Relaxed crystal structures

MnIrB (Cmcm), relaxed in r2SCAN:
{"group": "Cmcm", "cell": {"a": 3.09, "b": 14.166, "c": 2.946}, "sites": [["Mn", "4c", 0, 0.4205, 0.25], ["Ir", "4c", 0, 0.1892, 0.25], ["B", "4c", 0, 0.0361, 0.25]]}

Mn3Os4Si (Im-3m), relaxed in r2SCAN:
{"group": "Im-3m", "cell": {"a": 5.951}, "sites": [["Si", "2a", 0, 0, 0], ["Mn", "6b", 0, 0.5, 0.5], ["Os", "8c", 0.25, 0.25, 0.25]]}

Mn2Os3Si (Immm), relaxed in r2SCAN:
{"group": "Immm", "cell": {"a": 4.16, "b": 12.493, "c": 6.04}, "sites": [["Mn", "2a", 0, 0, 0], ["Mn", "2c", 0.5, 0.5, 0], ["Mn", "4g", 0, 0.3418, 0], ["Si", "4h", 0, 0.3291, 0.5], ["Os", "4j", 0.5, 0, 0.2324], ["Os", "8l", 0, 0.1694, 0.2399]]}

Mn2Ru3Si (Immm), relaxed in r2SCAN:
{"group": "Immm", "cell": {"a": 4.174, "b": 12.527, "c": 5.938}, "sites": [["Mn", "2a", 0, 0, 0], ["Mn", "2c", 0.5, 0.5, 0], ["Mn", "4g", 0, 0.3386, 0], ["Si", "4h", 0, 0.3311, 0.5], ["Ru", "4j", 0.5, 0, 0.2374], ["Ru", "8l", 0, 0.1695, 0.2439]]}

Mn3Os2Si (Immm), relaxed in r2SCAN:
{"group": "Immm", "cell": {"a": 4.118, "b": 12.467, "c": 6.118}, "sites": [["Mn", "2a", 0, 0, 0], ["Mn", "2c", 0.5, 0.5, 0], ["Mn", "4g", 0, 0.345, 0], ["Si", "4h", 0, 0.3237, 0.5], ["Mn", "4j", 0.5, 0, 0.2286], ["Os", "8l", 0, 0.1675, 0.2425]]}

Mn3Os2Si (Immm), no spin, relaxed in r2SCAN:
{"group": "Immm", "cell": {"a": 4.04, "b": 12.234, "c": 5.766}, "sites": [["Mn", "2a", 0, 0, 0], ["Mn", "2c", 0.5, 0.5, 0], ["Mn", "4g", 0, 0.3637, 0], ["Si", "4h", 0, 0.3353, 0.5], ["Mn", "4j", 0.5, 0, 0.2311], ["Os", "8l", 0, 0.1699, 0.2469]]}

Mn2Os3Si (Immm), no spin, relaxed in r2SCAN:
{"group": "Immm", "cell": {"a": 3.954, "b": 12.108, "c": 6.307}, "sites": [["Mn", "2a", 0, 0, 0], ["Mn", "2c", 0.5, 0.5, 0], ["Mn", "4g", 0, 0.3571, 0], ["Si", "4h", 0, 0.3181, 0.5], ["Os", "4j", 0.5, 0, 0.2281], ["Os", "8l", 0, 0.1663, 0.2336]]}

Mn2Os3Si (I4/mmm), relaxed in r2SCAN:
{"group": "I4/mmm", "cell": {"a": 4.196, "c": 17.85}, "sites": [["Mn", "2a", 0, 0, 0], ["Mn", "2b", 0, 0, 0.5], ["Mn", "4e", 0, 0, 0.333], ["Si", "4e", 0, 0, 0.1676], ["Os", "4d", 0, 0.5, 0.25], ["Os", "8g", 0, 0.5, 0.0865]]}

Mn2Os3Si (P-62m), relaxed in r2SCAN:
{"group": "P-62m", "cell": {"a": 4.774, "c": 4.105}, "sites": [["Si", "1a", 0, 0, 0], ["Mn", "2c", "1/3", "2/3", 0], ["Os", "3g", 0.3259, 0, 0.5]]}

Mn2Os3Si (Cmcm), relaxed in r2SCAN:
{"group": "Cmcm", "cell": {"a": 4.197, "b": 12.612, "c": 5.934}, "sites": [["Mn", "4c", 0, -0.0017, 0.25], ["Mn", "4c", 0, 0.3347, 0.25], ["Si", "4c", 0, 0.6653, 0.25], ["Os", "4b", 0, 0.5, 0], ["Os", "8f", 0, 0.1689, 0.0034]]}
